Relaxed structures from a DFT study of these cases:
- the reaction Zr* + F* + HCl(g) → ZrCl* + HF(g) at a top Zr atom (originally bonded to already come out onto the surface, 6.4 Å from its site, and has 6 F) on fluorinated monoclinic ZrO2(-111), with 18.0 F per nm²
- the reaction ZrCl* + 3 F* → Zr vacancy + ZrF3Cl(g) at a top Zr atom (originally bonded to already come out onto the surface, 6.4 Å from its site, and has 6 F) on fluorinated monoclinic ZrO2(-111), with 18.0 F per nm²
- the reaction Zr* + 4 F* → Zr vacancy + ZrF4(g) at a top Zr atom (originally bonded to already come out onto the surface, 6.4 Å from its site, and has 6 F) on fluorinated monoclinic ZrO2(-111), with 18.0 F per nm²
- the reaction Zr* + 4 F* + HCl(g) → Zr vacancy + ZrF3Cl(g) + HF(g) at a top Zr atom (originally bonded to already come out onto the surface, 6.4 Å from its site, and has 6 F) on fluorinated monoclinic ZrO2(-111), with 18.0 F per nm²
- the reaction Zr* + F* + SiCl4(g) → ZrCl* + SiFCl3(g) at a top Zr atom (originally bonded to already come out onto the surface, 6.4 Å from its site, and has 6 F) on fluorinated monoclinic ZrO2(-111), with 18.0 F per nm²
- the reaction Zr* + 4 F* + SiCl4(g) → Zr vacancy + ZrF3Cl(g) + SiFCl3(g) at a top Zr atom (originally bonded to already come out onto the surface, 6.4 Å from its site, and has 6 F) on fluorinated monoclinic ZrO2(-111), with 18.0 F per nm²
- a top Zr atom (originally bonded to already come out onto the surface, 6.4 Å from its site, and has 6 F) carrying 1 Cl (the surface has 1 F fewer) on fluorinated monoclinic ZrO2(-111), with 18.0 F per nm²

They can include metastable forms and reference structures, such as a clean host or a free molecule. Learned potentials proposed many of the starting structures, and made any amorphous part.

A slab (F44O48Zr35), relaxed in r2SCAN+rVV10 with the first 48 atoms held:
127
Lattice="11.9703 0 0 -4.9808 11.1149 0 0 0 30" pbc="T T F"
F 9.416 1.998 6.005
F 3.769 5.708 6.004
F -1.879 9.416 6
F 6.556 1.361 6.582
F 0.907 5.067 6.582
F 7.224 8.771 6.582
F 2.499 2.951 6.812
F 8.819 6.657 6.812
F 3.168 10.36 6.813
F -0.054 2.424 6.918
F 6.268 6.127 6.92
F 0.618 9.832 6.919
F 1.662 0.015 7.116
F 7.983 3.722 7.116
F 2.332 7.427 7.116
F 10.669 0.321 7.457
F 5.018 4.027 7.457
F -0.633 7.733 7.457
Zr 9.733 2.516 7.792
Zr 4.082 6.221 7.793
Zr -1.568 9.925 7.79
O 4.276 0.652 7.855
O -1.375 4.358 7.854
O 4.945 8.062 7.856
Zr 6.382 0.217 8.083
Zr 0.73 3.923 8.081
Zr 7.05 7.628 8.082
Zr 3.832 2.529 8.253
Zr -1.818 6.235 8.253
Zr 4.502 9.94 8.254
F 8.421 0.907 8.529
F 2.77 4.612 8.528
F -2.88 8.319 8.529
Zr 0.496 0.382 8.725
Zr 6.815 4.087 8.724
Zr 1.165 7.793 8.724
F 1.828 2.098 8.913
F 8.149 5.802 8.914
F 2.499 9.507 8.915
O 5.924 2.207 8.965
O 0.273 5.912 8.964
O 6.593 9.617 8.966
O -0.662 2.122 9.224
O 5.658 5.827 9.225
O 0.008 9.533 9.225
O 8.57 3.279 9.473
O 2.92 6.984 9.473
O -2.73 10.69 9.473
O 3.831 2.963 10.211
O -1.82 6.598 10.213
O 4.538 10.391 10.18
O 6.603 0.255 10.503
O 0.968 3.897 10.517
O 7.367 7.64 10.539
O 0.244 0.288 10.823
O 6.549 4.013 10.812
O 0.878 7.703 10.831
Zr 5.501 2.04 11.129
Zr -0.066 5.701 11.127
Zr 6.231 9.419 11.139
O 4.935 7.873 11.2
Zr 6.043 6.073 11.341
O 4.228 0.469 11.411
Zr -0.299 2.29 11.365
Zr 0.374 9.754 11.362
O 9.673 1.738 11.519
Zr 8.612 3.553 11.471
O -1.358 4.103 11.528
Zr 2.969 7.244 11.531
O 4.113 5.442 11.595
O -1.606 9.158 11.562
Zr -2.717 10.964 11.577
Zr 8.385 0.155 11.663
Zr 2.754 3.9 11.805
Zr -2.858 7.579 11.774
O 2.461 9.326 11.97
O 1.76 1.971 12.122
O 8.138 5.565 12.086
O 1.707 5.672 12.245
O 7.311 2.03 12.302
O -4 9.403 12.393
O 4.474 2.976 12.706
O -1.115 6.641 12.663
O 5.156 10.38 12.651
O -0.397 1.549 13.438
O 6.12 6.529 13.378
O 0.462 9.952 13.411
O 3.504 7.629 13.56
F 8.9 3.629 13.709
O 8.024 0.085 13.771
O -2.477 11.093 13.782
O -3.172 7.401 13.899
O 2.403 3.712 14.007
O 6.525 3.91 14.09
F 0.971 7.447 14.085
Zr 2.305 9.221 14.116
F 5.566 1.199 14.234
Zr 7.729 5.549 14.165
Zr 1.472 1.794 14.282
F 0.093 4.993 14.303
Zr 10.28 0.179 14.427
Zr 7.544 2.045 14.488
Zr 4.616 3.427 14.642
Zr -1.095 6.849 14.635
F 6.398 8.824 14.568
Zr -3.464 9.304 14.793
O 4.119 5.319 15.044
O -1.376 8.794 14.995
Zr 1.945 5.568 15.098
Zr 4.941 7.27 15.076
Zr -0.625 10.727 15.166
O 9.263 1.597 15.319
F 4.157 9.543 15.262
F -4.77 11.019 15.281
F 3.451 1.819 15.372
F 9.491 5.506 15.404
F 6.688 6.126 15.797
F 1.24 9.718 15.769
F 0.662 2.451 15.875
F 2.78 7.351 15.857
F 6.235 2.584 16.039
F 0.235 6.486 16.181
F -2.474 10.622 16.181
F 8.196 8.366 16.415
F 2.073 4.601 16.696
F 4.901 0.312 16.843
F 5.13 7.753 16.902

A slab (F44O48Zr35), relaxed in r2SCAN+rVV10 with the first 48 atoms held:
127
Lattice="11.9703 0 0 -4.9808 11.1149 0 0 0 30" pbc="T T F"
F 9.416 1.998 6.005
F 3.769 5.708 6.004
F -1.879 9.416 6
F 6.556 1.361 6.582
F 0.907 5.067 6.582
F 7.224 8.771 6.582
F 2.499 2.951 6.812
F 8.819 6.657 6.812
F 3.168 10.36 6.813
F -0.054 2.424 6.918
F 6.268 6.127 6.92
F 0.618 9.832 6.919
F 1.662 0.015 7.116
F 7.983 3.722 7.116
F 2.332 7.427 7.116
F 10.669 0.321 7.457
F 5.018 4.027 7.457
F -0.633 7.733 7.457
Zr 9.733 2.516 7.792
Zr 4.082 6.221 7.793
Zr -1.568 9.925 7.79
O 4.276 0.652 7.855
O -1.375 4.358 7.854
O 4.945 8.062 7.856
Zr 6.382 0.217 8.083
Zr 0.73 3.923 8.081
Zr 7.05 7.628 8.082
Zr 3.832 2.529 8.253
Zr -1.818 6.235 8.253
Zr 4.502 9.94 8.254
F 8.421 0.907 8.529
F 2.77 4.612 8.528
F -2.88 8.319 8.529
Zr 0.496 0.382 8.725
Zr 6.815 4.087 8.724
Zr 1.165 7.793 8.724
F 1.828 2.098 8.913
F 8.149 5.802 8.914
F 2.499 9.507 8.915
O 5.924 2.207 8.965
O 0.273 5.912 8.964
O 6.593 9.617 8.966
O -0.662 2.122 9.224
O 5.658 5.827 9.225
O 0.008 9.533 9.225
O 8.57 3.279 9.473
O 2.92 6.984 9.473
O -2.73 10.69 9.473
O 3.834 3.002 10.17
O -1.817 6.627 10.209
O 4.55 10.389 10.183
O 6.612 0.234 10.472
O 0.923 3.895 10.461
O 7.383 7.665 10.549
O 0.252 0.287 10.822
O 6.553 4.013 10.821
O 0.869 7.718 10.817
Zr 5.518 2.041 11.108
Zr -0.096 5.699 11.111
O 4.931 7.872 11.148
Zr 6.243 9.409 11.136
O 4.231 0.479 11.341
Zr 0.386 9.76 11.318
Zr -0.325 2.289 11.351
Zr 6.037 6.074 11.384
Zr 2.963 7.267 11.516
O 9.676 1.73 11.557
Zr 8.583 3.546 11.581
O -1.362 4.098 11.592
O 4.112 5.471 11.642
O -1.584 9.185 11.583
Zr -2.7 10.993 11.556
Zr 8.387 0.139 11.663
Zr 2.709 3.925 11.702
Zr -2.858 7.6 11.77
O 2.441 9.319 11.986
O 1.737 2.013 12.112
O 8.161 5.619 12.062
O 1.687 5.682 12.179
O 7.292 1.962 12.279
O -3.955 9.453 12.435
O 4.334 2.982 12.575
O -1.117 6.648 12.651
O 5.188 10.35 12.651
F 6.121 4.418 13.434
O 6.255 6.833 13.363
O 0.535 10.095 13.401
O -0.351 1.503 13.456
O 3.555 7.687 13.532
O 8.063 0.016 13.749
O 2.632 0.076 13.793
O 8.48 3.653 13.811
F 5.466 1.454 13.932
O -3.128 7.43 13.924
O 2.406 3.761 14.014
F 1 7.476 13.988
Zr 7.834 5.579 14.15
Zr 2.345 9.199 14.169
Zr 1.491 1.83 14.276
F 0.125 5.054 14.329
Zr 10.429 0.064 14.441
Zr 7.638 1.907 14.535
Zr 4.519 3.525 14.451
Zr -1.05 6.923 14.604
F 6.449 9.098 14.69
Zr -3.295 9.402 14.748
O -1.292 8.901 14.8
O 4.089 5.416 14.986
Zr 5.017 7.307 14.991
Zr -0.382 10.861 15.027
Zr 1.955 5.611 15.157
F 0.47 0.043 15.334
O 9.355 1.429 15.347
F 4.147 9.525 15.301
F 3.603 1.911 15.447
F -2.41 5.587 15.426
F 6.299 3.228 15.589
F 6.653 5.971 15.725
F 2.763 7.446 15.812
F 1.043 9.472 15.795
F 6.343 0.703 15.917
F 0.756 2.587 15.867
F 0.274 6.597 16.173
F -2.015 10.691 16.249
F -3.604 8.512 16.403
F 2.124 4.708 16.783
F 5.244 7.742 16.832

A slab (F44O48Zr35), relaxed in r2SCAN+rVV10 with the first 48 atoms held:
127
Lattice="11.9703 0 0 -4.9808 11.1149 0 0 0 30" pbc="T T F"
F 9.416 1.998 6.005
F 3.769 5.708 6.004
F -1.879 9.416 6
F 6.556 1.361 6.582
F 0.907 5.067 6.582
F 7.224 8.771 6.582
F 2.499 2.951 6.812
F 8.819 6.657 6.812
F 3.168 10.36 6.813
F -0.054 2.424 6.918
F 6.268 6.127 6.92
F 0.618 9.832 6.919
F 1.662 0.015 7.116
F 7.983 3.722 7.116
F 2.332 7.427 7.116
F 10.669 0.321 7.457
F 5.018 4.027 7.457
F -0.633 7.733 7.457
Zr 9.733 2.516 7.792
Zr 4.082 6.221 7.793
Zr -1.568 9.925 7.79
O 4.276 0.652 7.855
O -1.375 4.358 7.854
O 4.945 8.062 7.856
Zr 6.382 0.217 8.083
Zr 0.73 3.923 8.081
Zr 7.05 7.628 8.082
Zr 3.832 2.529 8.253
Zr -1.818 6.235 8.253
Zr 4.502 9.94 8.254
F 8.421 0.907 8.529
F 2.77 4.612 8.528
F -2.88 8.319 8.529
Zr 0.496 0.382 8.725
Zr 6.815 4.087 8.724
Zr 1.165 7.793 8.724
F 1.828 2.098 8.913
F 8.149 5.802 8.914
F 2.499 9.507 8.915
O 5.924 2.207 8.965
O 0.273 5.912 8.964
O 6.593 9.617 8.966
O -0.662 2.122 9.224
O 5.658 5.827 9.225
O 0.008 9.533 9.225
O 8.57 3.279 9.473
O 2.92 6.984 9.473
O -2.73 10.69 9.473
O 3.858 2.99 10.187
O -1.788 6.675 10.224
O 4.521 10.399 10.232
O 6.653 0.198 10.51
O 1.029 3.955 10.484
O 7.328 7.684 10.585
O 0.243 0.289 10.844
O 6.536 4.005 10.766
O 0.885 7.707 10.833
Zr 5.592 1.985 11.093
Zr -0.083 5.699 11.062
O 4.225 0.449 11.231
O 4.883 7.853 11.233
Zr 6.166 9.462 11.208
Zr -0.281 2.353 11.293
O -1.387 4.18 11.269
Zr 0.388 9.786 11.337
Zr 6.006 6.005 11.373
Zr 8.569 3.546 11.547
Zr 2.958 7.296 11.521
Zr -2.674 10.951 11.534
O 9.769 1.765 11.633
O -1.579 9.128 11.6
Zr 2.79 3.843 11.727
O 4.043 5.45 11.653
Zr -2.928 7.579 11.766
Zr 8.456 0.206 11.864
O 1.78 1.911 12.045
O 8.094 5.664 12.007
O 2.462 9.311 12.044
O 7.336 1.989 12.184
O 1.612 5.706 12.341
O -3.962 9.395 12.48
O 4.44 2.776 12.667
F -1.09 6.579 12.727
O 5.259 10.366 12.772
O 6.165 4.652 13.22
O -0.169 2.776 13.353
F 6.084 7.063 13.357
O 0.501 10.277 13.363
O 9.112 3.962 13.619
O 2.629 0.111 13.682
O 3.186 7.414 13.708
O 2.39 3.79 13.845
O -3.157 7.297 13.877
O 3.178 11.049 13.966
Zr 7.775 5.432 14.143
Zr 2.151 9.33 14.14
Zr 1.612 1.903 14.17
F 0.705 7.619 14.291
F 0.192 0.221 14.399
Zr 5.045 3.5 14.418
Zr 1.965 5.73 14.459
Zr -3.479 9.386 14.632
O -1.415 9.067 14.727
F 5.662 1.496 14.762
Zr -1.285 3.525 14.822
O 0.012 5.308 14.939
Zr 5.084 10.984 14.875
F 6.421 8.958 14.982
O 4.128 5.238 15.056
Zr -0.672 10.977 15.112
O 9.968 1.783 15.243
Zr -1.261 7.105 15.187
F 3.385 2.007 15.325
Zr 4.77 7.15 15.321
F 6.854 3.824 15.405
F 3.899 9.145 15.44
F 9.474 5.348 15.67
F 6.669 6.342 15.66
F 0.574 2.675 15.777
F 1.08 9.853 15.785
F 2.536 6.893 16.046
F -2.88 10.772 16.012
F -3.111 8.029 16.172
F 5.533 10.673 16.706
F -0.572 7.292 16.921
F 4.456 0.216 16.966
F 4.87 7.369 17.176

A slab (F44O48Zr35), relaxed in r2SCAN+rVV10 with the first 48 atoms held:
127
Lattice="11.9703 0 0 -4.9808 11.1149 0 0 0 30" pbc="T T F"
F 9.416 1.998 6.005
F 3.769 5.708 6.004
F -1.879 9.416 6
F 6.556 1.361 6.582
F 0.907 5.067 6.582
F 7.224 8.771 6.582
F 2.499 2.951 6.812
F 8.819 6.657 6.812
F 3.168 10.36 6.813
F -0.054 2.424 6.918
F 6.268 6.127 6.92
F 0.618 9.832 6.919
F 1.662 0.015 7.116
F 7.983 3.722 7.116
F 2.332 7.427 7.116
F 10.669 0.321 7.457
F 5.018 4.027 7.457
F -0.633 7.733 7.457
Zr 9.733 2.516 7.792
Zr 4.082 6.221 7.793
Zr -1.568 9.925 7.79
O 4.276 0.652 7.855
O -1.375 4.358 7.854
O 4.945 8.062 7.856
Zr 6.382 0.217 8.083
Zr 0.73 3.923 8.081
Zr 7.05 7.628 8.082
Zr 3.832 2.529 8.253
Zr -1.818 6.235 8.253
Zr 4.502 9.94 8.254
F 8.421 0.907 8.529
F 2.77 4.612 8.528
F -2.88 8.319 8.529
Zr 0.496 0.382 8.725
Zr 6.815 4.087 8.724
Zr 1.165 7.793 8.724
F 1.828 2.098 8.913
F 8.149 5.802 8.914
F 2.499 9.507 8.915
O 5.924 2.207 8.965
O 0.273 5.912 8.964
O 6.593 9.617 8.966
O -0.662 2.122 9.224
O 5.658 5.827 9.225
O 0.008 9.533 9.225
O 8.57 3.279 9.473
O 2.92 6.984 9.473
O -2.73 10.69 9.473
O 3.853 2.953 10.19
O -1.808 6.656 10.228
O 4.504 10.343 10.219
O 6.658 0.184 10.503
O 1.006 3.962 10.462
O 7.319 7.663 10.566
O 0.237 0.278 10.841
O 6.532 4.003 10.816
O 0.872 7.68 10.834
Zr 5.602 1.981 11.087
Zr -0.099 5.686 11.057
Zr 6.204 9.459 11.154
O 4.254 0.451 11.255
Zr -0.286 2.346 11.338
O -1.392 4.17 11.324
Zr 6.006 6.032 11.344
Zr 0.387 9.765 11.348
O 4.923 7.851 11.426
O 4.002 5.437 11.505
Zr 2.946 7.257 11.525
O 9.747 1.734 11.59
Zr 8.593 3.508 11.571
O -1.579 9.11 11.587
Zr -2.669 10.959 11.555
Zr 2.768 3.845 11.691
Zr 8.415 0.18 11.846
Zr -2.932 7.589 11.786
O 1.78 1.924 11.987
O 8.055 5.615 12.04
O 2.445 9.268 12.05
O 7.328 1.964 12.196
O 1.593 5.67 12.347
O -3.955 9.374 12.438
O 4.582 2.995 12.658
F -1.173 6.563 12.721
O 5.234 10.409 12.678
O -0.174 2.711 13.382
O 5.879 5.907 13.428
O 0.465 10.164 13.39
O 2.798 0.284 13.596
O 9.001 3.875 13.709
O 3.169 7.34 13.726
O 2.444 3.716 13.829
O -3.251 7.287 13.898
O 3.153 10.944 13.936
F 0.222 0.119 14.038
Zr 1.526 1.838 14.166
Zr 7.745 5.434 14.151
F 0.612 7.579 14.15
Zr 2.132 9.247 14.178
F 6.216 8.441 14.267
Zr 1.868 5.691 14.489
Zr 4.572 3.35 14.556
F 5.448 1.436 14.741
Zr 5.137 10.785 14.668
O -1.632 9.014 14.756
Zr -3.738 9.289 14.78
O -0.075 5.243 14.87
Zr -1.387 3.415 15.038
F 6.523 3.808 14.958
O 10.034 1.487 15.118
Zr -1.295 7.03 15.085
Zr -0.765 10.839 15.091
O 3.917 5.163 15.215
Zr 4.824 6.982 15.162
F 3.979 9.095 15.446
F 3.237 2.087 15.531
F 9.355 5.491 15.625
F 0.573 2.578 15.794
F 6.719 6.262 15.767
F 1.021 9.739 15.797
F -2.971 10.914 15.834
F 2.191 6.928 16.011
F 6.552 10.025 16.016
F -3.483 8.114 16.293
F -0.717 7.32 16.837
F 4.343 0.122 16.944
F 10.324 3.544 16.916
F 4.775 7.234 17.025

A slab (F44O48Zr35), relaxed in r2SCAN+rVV10 with the first 48 atoms held:
127
Lattice="11.9703 0 0 -4.9808 11.1149 0 0 0 30" pbc="T T F"
F 9.416 1.998 6.005
F 3.769 5.708 6.004
F -1.879 9.416 6
F 6.556 1.361 6.582
F 0.907 5.067 6.582
F 7.224 8.771 6.582
F 2.499 2.951 6.812
F 8.819 6.657 6.812
F 3.168 10.36 6.813
F -0.054 2.424 6.918
F 6.268 6.127 6.92
F 0.618 9.832 6.919
F 1.662 0.015 7.116
F 7.983 3.722 7.116
F 2.332 7.427 7.116
F 10.669 0.321 7.457
F 5.018 4.027 7.457
F -0.633 7.733 7.457
Zr 9.733 2.516 7.792
Zr 4.082 6.221 7.793
Zr -1.568 9.925 7.79
O 4.276 0.652 7.855
O -1.375 4.358 7.854
O 4.945 8.062 7.856
Zr 6.382 0.217 8.083
Zr 0.73 3.923 8.081
Zr 7.05 7.628 8.082
Zr 3.832 2.529 8.253
Zr -1.818 6.235 8.253
Zr 4.502 9.94 8.254
F 8.421 0.907 8.529
F 2.77 4.612 8.528
F -2.88 8.319 8.529
Zr 0.496 0.382 8.725
Zr 6.815 4.087 8.724
Zr 1.165 7.793 8.724
F 1.828 2.098 8.913
F 8.149 5.802 8.914
F 2.499 9.507 8.915
O 5.924 2.207 8.965
O 0.273 5.912 8.964
O 6.593 9.617 8.966
O -0.662 2.122 9.224
O 5.658 5.827 9.225
O 0.008 9.533 9.225
O 8.57 3.279 9.473
O 2.92 6.984 9.473
O -2.73 10.69 9.473
O 3.851 2.963 10.19
O -1.819 6.674 10.213
O 4.509 10.332 10.216
O 6.662 0.173 10.495
O 1.004 3.965 10.505
O 7.315 7.653 10.57
O 0.238 0.283 10.839
O 6.536 4.01 10.816
O 0.89 7.7 10.827
Zr 5.606 1.982 11.079
Zr -0.159 5.742 11.152
Zr 6.231 9.446 11.15
O 4.263 0.462 11.262
Zr -0.278 2.357 11.332
O -1.402 4.149 11.316
Zr 6.035 6.047 11.334
Zr 0.389 9.764 11.335
O 4.024 5.438 11.532
Zr 2.952 7.239 11.503
O 4.921 7.855 11.453
Zr -2.671 10.964 11.549
O 9.75 1.723 11.584
Zr 8.595 3.502 11.559
O -1.572 9.149 11.565
Zr 2.754 3.852 11.682
Zr 8.428 0.18 11.816
Zr -2.855 7.58 11.821
O 1.777 1.931 12.013
O 8.075 5.602 12.051
O 2.452 9.248 12.077
O 7.326 1.952 12.179
O 1.632 5.693 12.36
O -3.942 9.392 12.427
O 4.597 2.986 12.662
O -1.174 6.609 12.745
O 5.22 10.397 12.671
O -0.199 2.674 13.405
O 5.94 5.986 13.429
O 0.43 10.117 13.406
O 2.808 0.289 13.602
O 8.971 3.807 13.7
O 2.461 3.698 13.855
O 3.197 7.336 13.871
O 8.647 7.345 13.947
O 3.14 10.975 13.922
F 0.19 0.13 14.027
Zr 7.784 5.424 14.136
Zr 1.523 1.824 14.186
Zr 2.128 9.293 14.168
F 0.741 7.516 14.297
F 6.21 8.533 14.261
Zr 4.599 3.313 14.547
Zr 2.052 5.668 14.514
Zr 5.111 10.764 14.65
F -0.037 5.104 14.734
F 5.494 1.415 14.757
Zr -1.309 7.087 14.818
O -1.68 9.057 14.825
Zr -3.768 9.353 14.81
F 6.538 3.82 14.93
Zr -1.457 3.302 15.029
O 4.023 5.179 15.14
Zr 4.954 7.01 15.118
Zr -0.769 10.865 15.111
O 9.948 1.452 15.197
F 3.273 2.068 15.543
F 9.471 5.482 15.489
F 3.981 9.124 15.465
F 0.555 2.593 15.797
F 6.789 6.252 15.789
F 1.044 9.79 15.808
F -3.028 11.034 15.818
F 6.497 10.102 16.039
F 1.887 6.267 16.308
F -3.669 8.265 16.365
F -0.666 7.112 16.597
F 10.335 3.594 16.899
F 4.297 0.086 16.975
F 4.674 7.157 16.973

A slab (F44O48Zr35), relaxed in r2SCAN+rVV10 with the first 48 atoms held:
127
Lattice="11.9703 0 0 -4.9808 11.1149 0 0 0 30" pbc="T T F"
F 9.416 1.998 6.005
F 3.769 5.708 6.004
F -1.879 9.416 6
F 6.556 1.361 6.582
F 0.907 5.067 6.582
F 7.224 8.771 6.582
F 2.499 2.951 6.812
F 8.819 6.657 6.812
F 3.168 10.36 6.813
F -0.054 2.424 6.918
F 6.268 6.127 6.92
F 0.618 9.832 6.919
F 1.662 0.015 7.116
F 7.983 3.722 7.116
F 2.332 7.427 7.116
F 10.669 0.321 7.457
F 5.018 4.027 7.457
F -0.633 7.733 7.457
Zr 9.733 2.516 7.792
Zr 4.082 6.221 7.793
Zr -1.568 9.925 7.79
O 4.276 0.652 7.855
O -1.375 4.358 7.854
O 4.945 8.062 7.856
Zr 6.382 0.217 8.083
Zr 0.73 3.923 8.081
Zr 7.05 7.628 8.082
Zr 3.832 2.529 8.253
Zr -1.818 6.235 8.253
Zr 4.502 9.94 8.254
F 8.421 0.907 8.529
F 2.77 4.612 8.528
F -2.88 8.319 8.529
Zr 0.496 0.382 8.725
Zr 6.815 4.087 8.724
Zr 1.165 7.793 8.724
F 1.828 2.098 8.913
F 8.149 5.802 8.914
F 2.499 9.507 8.915
O 5.924 2.207 8.965
O 0.273 5.912 8.964
O 6.593 9.617 8.966
O -0.662 2.122 9.224
O 5.658 5.827 9.225
O 0.008 9.533 9.225
O 8.57 3.279 9.473
O 2.92 6.984 9.473
O -2.73 10.69 9.473
O 3.844 2.969 10.196
O -1.788 6.654 10.216
O 4.52 10.395 10.226
O 6.637 0.194 10.524
O 1.042 3.94 10.486
O 7.327 7.688 10.554
O 0.25 0.292 10.842
O 6.519 4.017 10.821
O 0.887 7.683 10.842
Zr 5.577 2.009 11.143
Zr -0.058 5.675 11.061
Zr 6.172 9.488 11.202
O 4.226 0.452 11.302
Zr -0.27 2.355 11.284
O -1.372 4.167 11.274
Zr 6.031 6.077 11.327
O 4.893 7.886 11.316
Zr 0.399 9.777 11.348
Zr 8.586 3.52 11.541
Zr 2.956 7.263 11.528
Zr -2.668 10.94 11.538
O 9.775 1.747 11.605
O 4.06 5.454 11.605
O -1.59 9.114 11.57
Zr -2.905 7.566 11.731
Zr 2.845 3.83 11.776
Zr 8.439 0.198 11.858
O 8.066 5.613 11.988
O 2.474 9.291 12.033
O 1.777 1.899 12.076
O 7.355 1.979 12.172
O 1.628 5.645 12.362
O -3.971 9.371 12.453
O 4.491 2.903 12.691
F -1.101 6.552 12.689
O 5.258 10.39 12.776
O -0.224 2.698 13.365
O 6.082 6.452 13.384
O 0.464 10.154 13.368
O 9.105 3.972 13.608
O 2.578 0.05 13.71
O 3.152 7.393 13.729
O -3.13 7.298 13.833
O 2.401 3.685 13.974
O 3.127 11.028 13.953
Zr 7.801 5.527 14.118
Zr 2.135 9.287 14.136
Zr 1.506 1.818 14.175
F 6.486 3.897 14.162
F 0.666 7.563 14.259
F 0.158 0.123 14.432
Zr 1.929 5.722 14.513
F 5.445 1.345 14.618
Zr -3.481 9.333 14.616
O -1.43 8.992 14.723
Zr 4.571 3.341 14.755
Zr -1.339 3.493 14.826
F 6.447 8.736 14.81
O -0.064 5.248 14.932
Zr 5.032 10.971 14.853
O 4.024 5.286 14.98
Zr 4.915 7.101 15.099
Zr -1.255 7.049 15.235
Zr -0.71 10.863 15.186
O 9.887 1.752 15.272
F 3.947 9.099 15.367
F 3.19 1.831 15.486
F 9.422 5.335 15.673
F 0.487 2.61 15.788
F 6.725 6.07 15.763
F 1.078 9.783 15.801
F 2.2 6.769 16.135
F -3.142 7.937 16.145
F -2.891 10.632 16.058
F 5.293 3.267 16.513
F 5.685 10.533 16.598
F 4.44 0.085 17.034
F -0.598 7.274 16.969
F 4.871 7.262 16.97

A slab (F44O48Zr35), relaxed in r2SCAN+rVV10 with the first 48 atoms held:
127
Lattice="11.9703 0 0 -4.9808 11.1149 0 0 0 30" pbc="T T F"
F 9.416 1.998 6.005
F 3.769 5.708 6.004
F -1.879 9.416 6
F 6.556 1.361 6.582
F 0.907 5.067 6.582
F 7.224 8.771 6.582
F 2.499 2.951 6.812
F 8.819 6.657 6.812
F 3.168 10.36 6.813
F -0.054 2.424 6.918
F 6.268 6.127 6.92
F 0.618 9.832 6.919
F 1.662 0.015 7.116
F 7.983 3.722 7.116
F 2.332 7.427 7.116
F 10.669 0.321 7.457
F 5.018 4.027 7.457
F -0.633 7.733 7.457
Zr 9.733 2.516 7.792
Zr 4.082 6.221 7.793
Zr -1.568 9.925 7.79
O 4.276 0.652 7.855
O -1.375 4.358 7.854
O 4.945 8.062 7.856
Zr 6.382 0.217 8.083
Zr 0.73 3.923 8.081
Zr 7.05 7.628 8.082
Zr 3.832 2.529 8.253
Zr -1.818 6.235 8.253
Zr 4.502 9.94 8.254
F 8.421 0.907 8.529
F 2.77 4.612 8.528
F -2.88 8.319 8.529
Zr 0.496 0.382 8.725
Zr 6.815 4.087 8.724
Zr 1.165 7.793 8.724
F 1.828 2.098 8.913
F 8.149 5.802 8.914
F 2.499 9.507 8.915
O 5.924 2.207 8.965
O 0.273 5.912 8.964
O 6.593 9.617 8.966
O -0.662 2.122 9.224
O 5.658 5.827 9.225
O 0.008 9.533 9.225
O 8.57 3.279 9.473
O 2.92 6.984 9.473
O -2.73 10.69 9.473
O 3.863 2.947 10.19
O -1.811 6.663 10.213
O 4.498 10.347 10.216
O 6.672 0.18 10.517
O 1.004 3.955 10.475
O 7.291 7.633 10.55
O 0.226 0.308 10.816
O 6.538 4.008 10.818
O 0.883 7.682 10.83
Zr 5.618 1.976 11.092
Zr -0.136 5.704 11.074
Zr 6.213 9.457 11.144
O 4.276 0.447 11.277
Zr -0.274 2.339 11.326
O -1.392 4.159 11.322
Zr 6.028 6.031 11.356
Zr 0.388 9.759 11.354
O 4.014 5.433 11.533
Zr 2.958 7.243 11.504
O 4.916 7.851 11.463
Zr -2.674 10.955 11.537
O 9.751 1.749 11.598
Zr 8.594 3.526 11.575
O -1.553 9.115 11.609
Zr 2.773 3.824 11.674
Zr 8.438 0.193 11.843
Zr -2.941 7.623 11.801
O 1.815 1.894 11.997
O 8.074 5.607 12.052
O 2.452 9.249 12.07
O 7.34 1.977 12.204
O 1.617 5.655 12.327
O -3.966 9.435 12.278
O 4.6 2.992 12.663
F -1.244 6.541 12.683
O 5.243 10.427 12.677
O -0.145 2.652 13.373
O 0.455 10.147 13.429
O 5.922 5.958 13.452
O 2.8 0.193 13.634
O 2.45 3.676 13.805
O 9.045 3.933 13.763
O 3.169 7.328 13.835
O 8.474 7.452 13.809
O 3.15 10.958 13.938
F 0.666 7.547 13.966
F 0.265 0.05 14.098
Zr 1.549 1.784 14.175
Zr 7.849 5.542 14.178
Zr 2.158 9.256 14.159
F 6.173 8.55 14.319
Zr 1.918 5.622 14.411
Zr 4.594 3.325 14.56
F 5.405 1.404 14.737
Zr 5.151 10.778 14.677
F 6.525 3.845 14.91
O -0.005 5.157 14.859
Zr -1.353 3.39 14.991
Zr -3.739 9.205 14.963
O 10.038 1.483 15.139
Zr 4.89 6.971 15.095
O -1.609 8.806 15.053
Zr -0.776 10.725 15.091
O 3.878 5.176 15.2
F 3.218 2.107 15.546
F -2.419 5.904 15.524
F 3.955 9.116 15.469
Zr -0.688 7.045 15.617
F 0.57 2.507 15.798
F 6.743 6.254 15.807
F 0.933 9.424 15.803
F -2.888 10.864 15.912
F 1.477 6.782 16.095
F 6.5 10.103 16.104
F 8.19 8.196 16.538
F 10.243 3.758 16.828
F 4.503 0.129 16.898
F 4.59 7.133 16.954
F -0.784 7.219 17.472
